Relaxed structures: SiTeH2

In SiTeH2, every Te atom was replaced by S or Se. Each began in the structure of SiTeH2, and the atoms and the lattice relaxed within its symmetry.

SiTeH2 (P4/mmm), relaxed in PBE (Quantum ESPRESSO):
{"group": "P4/mmm", "cell": {"a": 3.419, "c": 5.471}, "sites": [["H", "2e", 0, 0.5, 0.5], ["Si", "1d", 0.5, 0.5, 0.5], ["Te", "1c", 0.5, 0.5, 0]]}

SiSH2 (P4/mmm), unstable to distortion according to a learned potential, relaxed in PBE (Quantum ESPRESSO):
{"group": "P4/mmm", "cell": {"a": 3.388, "c": 4.37}, "sites": [["H", "2e", 0, 0.5, 0.5], ["S", "1c", 0.5, 0.5, 0], ["Si", "1d", 0.5, 0.5, 0.5]]}

SiSeH2 (P4/mmm), unstable to distortion according to a learned potential, relaxed in PBE (Quantum ESPRESSO):
{"group": "P4/mmm", "cell": {"a": 3.38, "c": 4.854}, "sites": [["H", "2e", 0, 0.5, 0.5], ["Se", "1c", 0.5, 0.5, 0], ["Si", "1d", 0.5, 0.5, 0.5]]}

SiSeH2 (P4/mmm), held on the lattice of SiTeH2, relaxed in PBE (Quantum ESPRESSO):
{"group": "P4/mmm", "cell": {"a": 3.419, "c": 5.471}, "sites": [["H", "2e", 0, 0.5, 0.5], ["Se", "1c", 0.5, 0.5, 0], ["Si", "1d", 0.5, 0.5, 0.5]]}
